Relaxed surfaces of SbLiAl2Te2 (I-4m2)

Miller indices refer to the conventional cell with roughly a = 4.4 Å, c = 18.7 Å. A slab's termination, or an adsorbate's site, needn't be the most stable one. Unless it was free, the lattice is the bulk crystal's, which may come from another functional.

A (001) slab (8 Al, 4 Li, 4 Sb and 8 Te atoms), relaxed in r2SCAN+rVV10:
24
Lattice="6.078 0 0 0 6.078 0 0 0 33.3609" pbc="T T F"
Li 1.519 1.519 7.806
Te 5.921 3.196 8.793
Te 3.196 5.921 8.793
Al 4.558 1.519 10.355
Al 1.519 4.558 10.355
Sb 0.015 0.015 11.911
Sb 3.024 3.024 11.911
Al 4.558 4.558 13.438
Al 1.519 1.519 13.482
Te 6.069 3.048 15.013
Te 3.048 6.069 15.013
Li 4.558 1.519 16.68
Li 1.519 4.558 16.68
Te 0.009 0.009 18.348
Te 3.03 3.03 18.348
Al 1.519 1.519 19.923
Al 4.558 4.558 19.879
Sb 6.063 3.054 21.45
Sb 3.054 6.063 21.45
Al 4.558 1.519 23.006
Al 1.519 4.558 23.006
Te 0.157 0.157 24.567
Te 2.882 2.882 24.567
Li 4.558 4.558 25.555

A (001) slab (4 Al, 2 Li, 2 Sb and 4 Te atoms), relaxed in r2SCAN+rVV10 with the first 6 atoms held:
12
Lattice="4.2978 0 0 0 4.2978 0 0 0 31.6936" pbc="T T F"
Sb 0 0 11.91
Al 0 2.149 13.46
Te 2.149 2.149 15.013
Li 2.149 0 16.68
Te 0 0 18.348
Al 0 2.149 19.901
Li 0 2.149 7.218
Te 2.149 2.149 8.769
Al 2.149 0 10.374
Sb 2.149 2.149 21.437
Al 2.149 0 23.035
Te 0 0 24.567

A (116) slab (10 Al, 5 Li, 5 Sb and 10 Te atoms), relaxed in r2SCAN+rVV10:
30
Lattice="6.078 0 0 0 13.1962 0 0 0 23.1751" pbc="T T F"
Sb 0.12 4.898 6.918
Te 5.813 9.101 6.859
Te 0.203 0.593 7.15
Li 4.733 11.496 7.364
Al 4.804 6.989 7.719
Al 5.016 2.766 7.789
Li 1.255 9.343 9.117
Al 1.371 4.864 9.29
Al 1.515 0.518 9.436
Te 2.819 7.079 9.39
Te 2.971 11.529 9.398
Sb 2.984 2.728 9.45
Sb 6.017 0.599 11.588
Al 4.508 2.806 11.624
Te 6.043 4.946 11.567
Li 4.441 7.197 11.588
Te 6.043 9.447 11.609
Al 4.508 11.588 11.551
Al 1.515 0.679 13.739
Sb 2.984 11.666 13.725
Te 2.971 2.865 13.777
Te 2.819 7.314 13.785
Al 1.371 9.53 13.885
Li 1.255 5.051 14.058
Al 5.016 11.627 15.387
Al 4.804 7.404 15.456
Li 4.733 2.898 15.811
Te 0.203 0.604 16.025
Te 5.813 5.293 16.316
Sb 0.12 9.495 16.258
